Relaxed structures: I41/a BaAu2O4(112) on Fd-3m Si(110)

1 cell of BaAu2O4(112) on 3 of Si(110), with [11-1] along [1-1-2]; the film is strained by +3.5% and −3.1% in the plane and +0.5% along its normal. The learned potential PET-MAD placed the film on the substrate, for up to three pairs of terminations. DFT then relaxed up to 6 Å on each side of the interface, with the rest of the substrate held and the rest of the film rigid, and the same atoms of each slab alone.

The interface (24 Au, 12 Ba, 6 H, 48 O and 72 Si atoms), relaxed in r2SCAN+rVV10:
162
Lattice="3.8403 5.431 0 -7.6806 5.431 0 0 0 57.6" pbc="T T F"
H 0.008 2.223 6.86
H -5.749 4.58 6.86
H -1.909 4.58 6.86
H 1.932 4.58 6.86
H -3.832 7.654 6.86
H 0.008 7.654 6.86
Si 0.008 1.355 8.077
Si -5.753 5.451 8.076
Si -1.913 5.451 8.076
Si 1.927 5.451 8.076
Si -3.832 6.786 8.077
Si 0.008 6.786 8.077
Si -3.835 2.723 9.977
Si 0.006 2.723 9.977
Si -5.754 4.077 9.975
Si -1.914 4.077 9.975
Si 1.927 4.077 9.975
Si -3.835 8.154 9.977
Si 0.004 1.359 11.889
Si -5.758 5.435 11.89
Si -1.918 5.435 11.89
Si 1.922 5.435 11.89
Si -3.836 6.79 11.889
Si 0.004 6.79 11.889
Si -3.84 2.716 13.803
Si 0 2.716 13.803
Si -5.76 4.073 13.803
Si -1.92 4.073 13.803
Si 1.92 4.073 13.803
Si -3.84 8.146 13.803
Si 0 1.358 15.724
Si -5.76 5.431 15.724
Si -1.92 5.431 15.724
Si 1.92 5.431 15.724
Si -3.84 6.789 15.724
Si 0 6.789 15.724
Si -3.84 2.716 17.644
Si 0 2.716 17.644
Si -5.76 4.073 17.644
Si -1.92 4.073 17.644
Si 1.92 4.073 17.644
Si -3.84 8.146 17.644
Si 0 1.358 19.564
Si -5.76 5.431 19.564
Si -1.92 5.431 19.564
Si 1.92 5.431 19.564
Si -3.84 6.789 19.564
Si 0 6.789 19.564
Si -3.84 2.716 21.484
Si 0 2.716 21.484
Si -5.76 4.073 21.484
Si -1.92 4.073 21.484
Si 1.92 4.073 21.484
Si -3.84 8.146 21.484
Si 0 1.358 23.404
Si -5.76 5.431 23.404
Si -1.92 5.431 23.404
Si 1.92 5.431 23.404
Si -3.84 6.789 23.404
Si 0 6.789 23.404
Si 0.023 2.759 25.296
Si 2 4.043 25.326
Si -1.925 4.05 25.281
Si -0.04 8.167 25.326
Si -5.816 4.122 25.352
Si -3.795 8.062 25.399
Si 0.009 6.661 27.138
Si 2.029 5.464 27.195
Si -0.12 1.659 27.348
Si -1.87 5.216 27.3
Si -5.885 5.548 27.252
Si -3.819 6.618 27.352
Si -1.838 9.224 28.726
Si -1.31 3.385 28.818
Si 0.279 7.726 29.175
Si -3.807 8.069 29.182
Si 2.393 4.43 29.305
O 0.141 6.351 30.22
Si 0.3 4.613 30.26
O 3.154 5.324 30.49
Au -4.395 4.154 30.58
O -3.697 7.646 30.823
Au -5.307 6.691 31.755
Au -3.376 9.631 31.819
O 0.148 4.245 31.851
Ba -1.46 2.034 32.157
O -3.188 4.043 32.273
Ba -1.782 6.295 32.28
O -6.919 5.937 32.725
O -2.144 8.709 33.135
Au 1.289 4.514 33.661
O 0.472 6.386 33.679
O -5.648 8.134 33.658
Au -4.408 4.371 33.83
O -2.972 5.564 34.49
O -1.724 2.834 34.718
O 2.393 4.826 35.285
Ba 0.524 1.304 35.422
Au 0.458 7.398 35.422
Ba -3.495 8.103 35.42
O -5.438 4.594 35.526
Au -1.463 4.677 35.455
O -1.169 6.511 36.173
O -0.052 3.784 36.509
O -3.406 3.025 37.122
Au -4.23 4.861 37.119
Au 1.522 4.859 37.12
O -5.07 6.695 37.123
O 3.101 5.934 37.732
O -3.463 8.634 38.067
Ba -1.233 2.968 38.831
Au -6.996 5.025 38.828
O -3.099 5.126 38.753
Ba -1.235 7.083 38.83
Au -5.079 7.744 38.832
O 0.624 4.928 38.912
O 0.988 1.415 39.594
O -5.576 4.119 39.929
Au -4.002 5.194 40.54
Au 1.766 5.196 40.539
O 0.927 7.029 40.544
O -5.09 8.79 40.542
O -2.423 6.268 41.153
O -1.306 3.537 41.488
Au -0.999 5.359 42.249
O 2.898 5.46 42.173
Ba 0.921 1.986 42.251
Au -2.923 2.647 42.252
O -4.9 5.263 42.332
Ba -2.917 8.733 42.251
O -0.696 7.18 43.014
O 0.42 4.453 43.35
O -2.933 3.693 43.963
Au -3.758 5.53 43.96
Au 1.995 5.528 43.961
O -4.597 7.364 43.965
O -0.267 1.172 44.574
O -2.99 9.303 44.909
O -2.645 5.766 45.611
Ba -0.772 3.693 45.669
Au -6.54 5.704 45.693
Ba -0.785 7.795 45.699
Au -4.614 8.409 45.679
O 1.109 5.602 45.751
O 1.428 2.112 46.434
O -5.173 4.835 46.877
O -2.363 2.266 47.282
Au 2.344 5.891 47.303
Au -3.608 6.001 47.382
O -4.626 9.444 47.385
O -2.014 7.067 47.939
O -1.093 4.324 48.395
O -0.299 0.778 48.935
Ba 1.111 2.876 49.129
Au -2.698 3.288 49.065
O -4.585 6.271 49.143
Ba -2.527 9.375 49.193
Au -0.879 6.09 49.305
O -4.19 7.381 49.882
O -0.433 7.927 49.985
Au 1.979 5.821 50.148
O 0.208 5.173 50.714

The strained slab of I41/a BaAu2O4(112) alone (24 Au, 12 Ba and 48 O atoms), relaxed in r2SCAN+rVV10:
84
Lattice="3.8403 5.431 0 -7.6806 5.431 0 0 0 33.6" pbc="T T F"
O 0.27 7.201 6.591
Au -3.961 3.548 7.083
O 2.823 4.995 7.393
O -3.785 7.826 7.774
O -4.145 5.21 8.129
Ba -1.385 1.911 8.24
Ba -1.553 6.214 8.229
Au -3.477 9.64 8.415
O -0.05 4.101 8.59
Au -5.289 6.903 8.614
O -6.951 5.975 9.248
O -2.057 8.768 9.513
O 0.456 6.414 10.021
Au 1.154 4.534 10.06
Au -4.45 4.559 10.091
O -5.713 8.173 10.094
O -2.854 5.631 10.644
O -1.778 2.873 10.984
O 2.397 4.831 11.659
Ba 0.419 1.315 11.818
Au -1.461 4.691 11.759
Au 0.452 7.417 11.752
Ba -3.411 8.052 11.751
O -5.314 4.47 11.885
O -1.153 6.503 12.532
O -0.036 3.776 12.868
O -3.39 3.017 13.481
Au -4.215 4.853 13.478
Au 1.538 4.851 13.479
O -5.054 6.687 13.482
O 3.116 5.926 14.091
O -3.447 8.626 14.426
O -3.083 5.118 15.112
Ba -1.218 2.96 15.19
Au -6.98 5.017 15.187
Ba -1.219 7.075 15.189
Au -5.064 7.736 15.191
O 0.64 4.92 15.271
O -6.677 6.838 15.953
O -5.561 4.111 16.288
Au -3.986 5.186 16.9
Au 1.782 5.188 16.898
O 0.943 7.021 16.903
O -5.074 8.782 16.901
O -2.408 6.26 17.512
O -1.29 3.529 17.847
O 2.913 5.452 18.532
Ba 0.937 1.978 18.61
Au -2.907 2.639 18.612
Au -0.983 5.351 18.608
Ba -2.901 8.725 18.611
O -4.884 5.255 18.691
O -0.68 7.172 19.374
O 0.436 4.445 19.709
O -2.917 3.685 20.322
Au -3.742 5.522 20.319
Au 2.011 5.52 20.32
O -4.581 7.356 20.324
O -0.251 1.163 20.933
O -2.974 9.294 21.268
Ba -0.757 3.685 22.028
O -2.629 5.758 21.971
Au -4.598 8.401 22.038
O 1.124 5.594 22.11
Au -6.524 5.696 22.052
Ba -0.769 7.787 22.058
O 1.444 2.104 22.793
O -5.157 4.827 23.237
O -2.347 2.258 23.641
Au 2.36 5.883 23.662
Au -3.592 5.993 23.741
O -4.61 9.436 23.744
O -1.999 7.059 24.299
O -1.077 4.316 24.755
O -0.283 0.769 25.294
Au -2.683 3.28 25.424
Ba 1.127 2.868 25.489
O -4.569 6.263 25.503
Ba -2.512 9.367 25.552
Au -0.863 6.082 25.664
O -4.174 7.373 26.241
O -0.417 7.919 26.344
Au 1.995 5.813 26.508
O 0.223 5.165 27.073
